Relaxed structures from a DFT study of CH3CH2CH2 adsorbed on Ru(10-15)

They can include metastable forms and reference structures, such as a clean host or a free molecule. Learned potentials proposed many of the starting structures, and made any amorphous part.

A slab (C3H7Ru80), relaxed in rev-vdW-DF2 with the first 40 atoms held:
90
Lattice="12.5651 0 0 -1.1695 10.7792 0 0 0 25" pbc="T T F"
Ru 6.883 0.747 6
Ru 6.591 3.442 6
Ru 6.299 6.136 6
Ru 6.006 8.831 6
Ru 0.308 0.034 6.134
Ru 0.016 2.728 6.134
Ru -0.276 5.423 6.134
Ru -0.569 8.118 6.134
Ru 4.544 1.856 6.803
Ru 4.252 4.551 6.803
Ru 3.96 7.246 6.803
Ru 3.667 9.941 6.803
Ru 10.535 1.143 6.937
Ru 10.242 3.838 6.937
Ru 9.95 6.533 6.937
Ru 9.657 9.227 6.937
Ru 2.498 0.271 7.607
Ru 2.205 2.966 7.607
Ru 1.913 5.661 7.607
Ru 1.621 8.355 7.607
Ru 8.196 2.252 7.741
Ru 7.903 4.947 7.741
Ru 7.611 7.642 7.741
Ru 7.318 10.337 7.741
Ru 0.159 1.381 8.411
Ru -0.134 4.075 8.411
Ru -0.426 6.77 8.411
Ru -0.718 9.465 8.411
Ru 6.149 0.667 8.544
Ru 5.857 3.362 8.544
Ru 5.564 6.057 8.544
Ru 5.272 8.752 8.544
Ru 10.385 2.49 9.214
Ru 10.092 5.185 9.214
Ru 9.8 7.88 9.214
Ru 9.508 10.574 9.214
Ru 3.81 1.777 9.348
Ru 3.518 4.471 9.348
Ru 3.225 7.166 9.348
Ru 2.933 9.861 9.348
Ru 8.349 0.906 10.008
Ru 8.054 3.599 10.012
Ru 7.759 6.296 10.013
Ru 7.469 8.992 10.01
Ru 1.769 0.191 10.112
Ru 1.474 2.885 10.11
Ru 1.181 5.58 10.109
Ru 0.89 8.277 10.11
Ru 6 2.017 10.791
Ru 5.712 4.707 10.792
Ru 5.412 7.406 10.792
Ru 5.126 10.095 10.791
Ru 11.967 1.299 10.936
Ru 11.677 3.992 10.933
Ru 11.38 6.688 10.933
Ru 11.092 9.385 10.934
Ru 3.635 3.121 11.65
Ru 3.343 5.822 11.614
Ru 3.926 0.428 11.656
Ru 9.63 2.407 11.741
Ru 9.331 5.102 11.742
Ru 9.037 7.798 11.744
Ru 3.053 8.502 11.658
Ru 8.755 10.494 11.739
Ru 1.58 1.532 12.324
Ru 1.288 4.228 12.317
Ru 0.99 6.92 12.316
Ru 0.7 9.621 12.323
Ru 7.548 0.819 12.467
Ru 7.255 3.518 12.472
Ru 6.995 6.213 12.455
Ru 6.666 8.895 12.477
Ru 11.893 2.658 13.079
Ru 11.596 5.347 13.079
Ru 11.302 8.043 13.078
Ru 11.017 10.737 13.081
Ru 5.323 1.942 13.225
Ru 4.444 10.02 13.222
Ru 5.01 4.609 13.265
Ru 4.725 7.361 13.288
H 2.284 7.437 14.899
C 4.744 5.982 14.999
H 2.826 5.001 15.21
H 5.438 5.081 15.168
H 5.365 6.788 15.463
C 3.421 5.77 15.736
C 2.589 7.042 15.884
H 3.157 7.834 16.399
H 1.673 6.847 16.46
H 3.64 5.353 16.737

A slab (C3H7Ru80), relaxed in rev-vdW-DF2 with the first 40 atoms held:
90
Lattice="12.5651 0 0 -1.1695 10.7792 0 0 0 25" pbc="T T F"
Ru 6.883 0.747 6
Ru 6.591 3.442 6
Ru 6.299 6.136 6
Ru 6.006 8.831 6
Ru 0.308 0.034 6.134
Ru 0.016 2.728 6.134
Ru -0.276 5.423 6.134
Ru -0.569 8.118 6.134
Ru 4.544 1.856 6.803
Ru 4.252 4.551 6.803
Ru 3.96 7.246 6.803
Ru 3.667 9.941 6.803
Ru 10.535 1.143 6.937
Ru 10.242 3.838 6.937
Ru 9.95 6.533 6.937
Ru 9.657 9.227 6.937
Ru 2.498 0.271 7.607
Ru 2.205 2.966 7.607
Ru 1.913 5.661 7.607
Ru 1.621 8.355 7.607
Ru 8.196 2.252 7.741
Ru 7.903 4.947 7.741
Ru 7.611 7.642 7.741
Ru 7.318 10.337 7.741
Ru 0.159 1.381 8.411
Ru -0.134 4.075 8.411
Ru -0.426 6.77 8.411
Ru -0.718 9.465 8.411
Ru 6.149 0.667 8.544
Ru 5.857 3.362 8.544
Ru 5.564 6.057 8.544
Ru 5.272 8.752 8.544
Ru 10.385 2.49 9.214
Ru 10.092 5.185 9.214
Ru 9.8 7.88 9.214
Ru 9.508 10.574 9.214
Ru 3.81 1.777 9.348
Ru 3.518 4.471 9.348
Ru 3.225 7.166 9.348
Ru 2.933 9.861 9.348
Ru 8.346 0.908 10.009
Ru 8.057 3.6 10.01
Ru 7.762 6.293 10.008
Ru 7.471 8.992 10.009
Ru 1.76 0.194 10.114
Ru 1.475 2.883 10.12
Ru 1.181 5.585 10.115
Ru 0.889 8.278 10.117
Ru 6.004 2.016 10.794
Ru 5.71 4.712 10.796
Ru 5.417 7.404 10.794
Ru 5.123 10.1 10.796
Ru 11.97 1.297 10.943
Ru 11.671 3.991 10.942
Ru 11.385 6.688 10.939
Ru 11.101 9.376 10.941
Ru 3.923 0.423 11.649
Ru 3.634 3.124 11.642
Ru 3.342 5.816 11.644
Ru 3.047 8.51 11.648
Ru 9.629 2.4 11.742
Ru 9.332 5.106 11.741
Ru 9.036 7.793 11.723
Ru 8.746 10.488 11.722
Ru 1.589 1.553 12.325
Ru 1.283 4.228 12.323
Ru 0.983 6.928 12.329
Ru 0.728 9.616 12.309
Ru 7.55 0.819 12.472
Ru 7.255 3.515 12.472
Ru 6.965 6.21 12.471
Ru 6.668 8.905 12.47
Ru 11.897 2.68 13.082
Ru 11.599 5.346 13.079
Ru 11.301 8.043 13.111
Ru 5.317 1.94 13.228
Ru 5.028 4.636 13.231
Ru 4.735 7.331 13.23
Ru 4.446 10.026 13.231
Ru 11.016 10.7 13.166
H 0.181 0.67 14.775
C 10.592 9.404 14.855
H 11.06 8.4 15.123
H 9.518 9.352 15.061
H 0.744 9.64 15.397
C 11.335 10.532 15.52
C 0.125 10.187 16.126
H 11.85 0.29 16.224
H 1.843 0.311 16.427
H -0.014 9.549 17.012

A slab (C3H7Ru80), relaxed in rev-vdW-DF2 with the first 40 atoms held:
90
Lattice="12.5651 0 0 -1.1695 10.7792 0 0 0 25" pbc="T T F"
Ru 6.883 0.747 6
Ru 6.591 3.442 6
Ru 6.299 6.136 6
Ru 6.006 8.831 6
Ru 0.308 0.034 6.134
Ru 0.016 2.728 6.134
Ru -0.276 5.423 6.134
Ru -0.569 8.118 6.134
Ru 4.544 1.856 6.803
Ru 4.252 4.551 6.803
Ru 3.96 7.246 6.803
Ru 3.667 9.941 6.803
Ru 10.535 1.143 6.937
Ru 10.242 3.838 6.937
Ru 9.95 6.533 6.937
Ru 9.657 9.227 6.937
Ru 2.498 0.271 7.607
Ru 2.205 2.966 7.607
Ru 1.913 5.661 7.607
Ru 1.621 8.355 7.607
Ru 8.196 2.252 7.741
Ru 7.903 4.947 7.741
Ru 7.611 7.642 7.741
Ru 7.318 10.337 7.741
Ru 0.159 1.381 8.411
Ru -0.134 4.075 8.411
Ru -0.426 6.77 8.411
Ru -0.718 9.465 8.411
Ru 6.149 0.667 8.544
Ru 5.857 3.362 8.544
Ru 5.564 6.057 8.544
Ru 5.272 8.752 8.544
Ru 10.385 2.49 9.214
Ru 10.092 5.185 9.214
Ru 9.8 7.88 9.214
Ru 9.508 10.574 9.214
Ru 3.81 1.777 9.348
Ru 3.518 4.471 9.348
Ru 3.225 7.166 9.348
Ru 2.933 9.861 9.348
Ru 8.342 0.906 10.016
Ru 8.055 3.601 10.01
Ru 7.765 6.294 10.008
Ru 7.468 8.989 10.016
Ru 1.76 0.191 10.107
Ru 1.474 2.888 10.11
Ru 1.183 5.581 10.111
Ru 0.891 8.274 10.112
Ru 6.002 2.015 10.794
Ru 5.71 4.708 10.79
Ru 5.414 7.41 10.787
Ru 5.122 10.097 10.796
Ru 11.967 1.299 10.932
Ru 11.678 3.995 10.934
Ru 11.385 6.689 10.934
Ru 11.093 9.381 10.932
Ru 3.917 0.426 11.612
Ru 3.636 3.115 11.644
Ru 9.624 2.408 11.746
Ru 9.34 5.102 11.741
Ru 3.341 5.82 11.659
Ru 9.044 7.797 11.743
Ru 3.05 8.519 11.652
Ru 8.745 10.495 11.745
Ru 1.576 1.533 12.318
Ru 1.286 4.229 12.324
Ru 0.995 6.923 12.325
Ru 0.705 9.618 12.318
Ru 7.579 0.823 12.461
Ru 7.259 3.509 12.47
Ru 6.96 6.211 12.466
Ru 6.692 8.892 12.466
Ru 11.887 2.653 13.078
Ru 11.597 5.348 13.079
Ru 11.304 8.046 13.079
Ru 11.009 10.737 13.077
Ru 5.028 4.636 13.218
Ru 4.736 7.313 13.216
Ru 5.293 1.988 13.254
Ru 4.42 10.012 13.321
H 5.21 9.487 14.928
C 5.08 0.553 14.978
H 4.025 0.382 15.229
H 5.34 1.638 15.239
H 7.823 0.837 15.281
C 4.89 10.397 15.638
C 7.376 0.236 16.092
H 4.4 9.815 16.434
H 6.935 10.246 16.382
H 7.202 0.9 16.952

A slab (C3H7Ru80), relaxed in rev-vdW-DF2 with the first 40 atoms held:
90
Lattice="12.5651 0 0 -1.1695 10.7792 0 0 0 25" pbc="T T F"
Ru 6.883 0.747 6
Ru 6.591 3.442 6
Ru 6.299 6.136 6
Ru 6.006 8.831 6
Ru 0.308 0.034 6.134
Ru 0.016 2.728 6.134
Ru -0.276 5.423 6.134
Ru -0.569 8.118 6.134
Ru 4.544 1.856 6.803
Ru 4.252 4.551 6.803
Ru 3.96 7.246 6.803
Ru 3.667 9.941 6.803
Ru 10.535 1.143 6.937
Ru 10.242 3.838 6.937
Ru 9.95 6.533 6.937
Ru 9.657 9.227 6.937
Ru 2.498 0.271 7.607
Ru 2.205 2.966 7.607
Ru 1.913 5.661 7.607
Ru 1.621 8.355 7.607
Ru 8.196 2.252 7.741
Ru 7.903 4.947 7.741
Ru 7.611 7.642 7.741
Ru 7.318 10.337 7.741
Ru 0.159 1.381 8.411
Ru -0.134 4.075 8.411
Ru -0.426 6.77 8.411
Ru -0.718 9.465 8.411
Ru 6.149 0.667 8.544
Ru 5.857 3.362 8.544
Ru 5.564 6.057 8.544
Ru 5.272 8.752 8.544
Ru 10.385 2.49 9.214
Ru 10.092 5.185 9.214
Ru 9.8 7.88 9.214
Ru 9.508 10.574 9.214
Ru 3.81 1.777 9.348
Ru 3.518 4.471 9.348
Ru 3.225 7.166 9.348
Ru 2.933 9.861 9.348
Ru 8.35 0.905 10.011
Ru 8.053 3.603 10.008
Ru 7.762 6.297 10.008
Ru 7.471 8.991 10.007
Ru 1.767 0.189 10.117
Ru 1.471 2.887 10.113
Ru 1.182 5.576 10.12
Ru 0.891 8.277 10.116
Ru 6.002 2.016 10.795
Ru 5.71 4.71 10.795
Ru 5.418 7.405 10.794
Ru 5.128 10.098 10.794
Ru 11.975 1.314 10.946
Ru 11.671 4.004 10.925
Ru 11.378 6.692 10.943
Ru 11.096 9.379 10.935
Ru 3.933 0.421 11.641
Ru 3.335 5.812 11.646
Ru 3.049 8.509 11.647
Ru 9.624 2.415 11.718
Ru 3.634 3.122 11.651
Ru 9.335 5.106 11.729
Ru 9.042 7.804 11.741
Ru 8.751 10.489 11.732
Ru 1.621 1.533 12.31
Ru 1.275 4.222 12.33
Ru 0.987 6.913 12.325
Ru 0.7 9.622 12.324
Ru 7.551 0.82 12.471
Ru 7.257 3.515 12.471
Ru 6.961 6.21 12.471
Ru 6.675 8.906 12.471
Ru 11.6 5.356 13.081
Ru 11.302 8.049 13.082
Ru 11.031 10.74 13.108
Ru 5.323 1.94 13.229
Ru 11.881 2.598 13.17
Ru 5.028 4.637 13.231
Ru 4.732 7.329 13.229
Ru 4.447 10.025 13.23
H 10.705 3.094 14.549
H 9.497 0.856 14.961
C 12.211 1.457 14.958
H 11.99 0.349 15.11
H 0.606 1.675 15.434
C 11.049 2.311 15.394
C 9.763 1.575 15.752
H 8.919 2.269 15.875
H 11.358 3.023 16.175
H 9.907 1.021 16.693

A slab (C3H7Ru80), relaxed in rev-vdW-DF2 with the first 40 atoms held:
90
Lattice="12.5651 0 0 -1.1695 10.7792 0 0 0 25" pbc="T T F"
Ru 6.883 0.747 6
Ru 6.591 3.442 6
Ru 6.299 6.136 6
Ru 6.006 8.831 6
Ru 0.308 0.034 6.134
Ru 0.016 2.728 6.134
Ru -0.276 5.423 6.134
Ru -0.569 8.118 6.134
Ru 4.544 1.856 6.803
Ru 4.252 4.551 6.803
Ru 3.96 7.246 6.803
Ru 3.667 9.941 6.803
Ru 10.535 1.143 6.937
Ru 10.242 3.838 6.937
Ru 9.95 6.533 6.937
Ru 9.657 9.227 6.937
Ru 2.498 0.271 7.607
Ru 2.205 2.966 7.607
Ru 1.913 5.661 7.607
Ru 1.621 8.355 7.607
Ru 8.196 2.252 7.741
Ru 7.903 4.947 7.741
Ru 7.611 7.642 7.741
Ru 7.318 10.337 7.741
Ru 0.159 1.381 8.411
Ru -0.134 4.075 8.411
Ru -0.426 6.77 8.411
Ru -0.718 9.465 8.411
Ru 6.149 0.667 8.544
Ru 5.857 3.362 8.544
Ru 5.564 6.057 8.544
Ru 5.272 8.752 8.544
Ru 10.385 2.49 9.214
Ru 10.092 5.185 9.214
Ru 9.8 7.88 9.214
Ru 9.508 10.574 9.214
Ru 3.81 1.777 9.348
Ru 3.518 4.471 9.348
Ru 3.225 7.166 9.348
Ru 2.933 9.861 9.348
Ru 8.349 0.904 10.008
Ru 8.052 3.6 10.016
Ru 7.756 6.295 10.015
Ru 7.47 8.991 10.01
Ru 1.768 0.192 10.111
Ru 1.475 2.884 10.113
Ru 1.175 5.58 10.107
Ru 0.889 8.277 10.111
Ru 5.999 2.021 10.787
Ru 5.707 4.707 10.795
Ru 5.417 7.404 10.794
Ru 5.126 10.098 10.79
Ru 11.969 1.3 10.934
Ru 11.678 3.991 10.933
Ru 11.382 6.689 10.932
Ru 11.093 9.384 10.934
Ru 3.33 5.816 11.61
Ru 3.052 8.503 11.644
Ru 3.925 0.43 11.659
Ru 9.628 2.407 11.743
Ru 3.635 3.129 11.651
Ru 9.329 5.106 11.745
Ru 9.038 7.797 11.746
Ru 8.755 10.492 11.741
Ru 1.579 1.535 12.325
Ru 1.289 4.229 12.318
Ru 0.99 6.923 12.319
Ru 0.702 9.618 12.325
Ru 7.545 0.822 12.466
Ru 7.278 3.502 12.468
Ru 6.99 6.214 12.462
Ru 6.674 8.897 12.471
Ru 11.889 2.656 13.08
Ru 11.594 5.348 13.077
Ru 11.302 8.043 13.078
Ru 11.013 10.738 13.079
Ru 5.32 1.921 13.216
Ru 4.444 10.025 13.219
Ru 5 4.624 13.32
Ru 4.711 7.371 13.254
H 5.819 4.146 14.906
C 4.409 5.92 14.966
H 3.341 5.768 15.174
H 4.682 6.996 15.24
C 5.32 4.943 15.656
H 6.239 5.43 16.015
H 3.759 3.579 16.303
C 4.655 4.066 16.714
H 5.34 3.285 17.071
H 4.35 4.681 17.574
